Relaxed surfaces of LuTe3 (Cmcm)

Miller indices refer to the conventional cell with roughly a = 4.2 Å, b = 25.5 Å, c = 4.4 Å. A slab's termination, or an adsorbate's site, needn't be the most stable one. Unless it was free, the lattice is the bulk crystal's, which may come from another functional.

A (010) slab (2 Lu and 6 Te atoms), relaxed in r2SCAN+rVV10:
8
Lattice="4.3464 0 0 0 4.2229 0 0 0 24.1821" pbc="T T F"
Te 3.26 0 7.618
Te 1.087 2.111 7.608
Lu 3.26 2.111 10.088
Te 1.087 0 10.984
Te 3.26 2.111 13.198
Lu 1.087 0 14.094
Te 3.26 0 16.574
Te 1.087 2.111 16.565
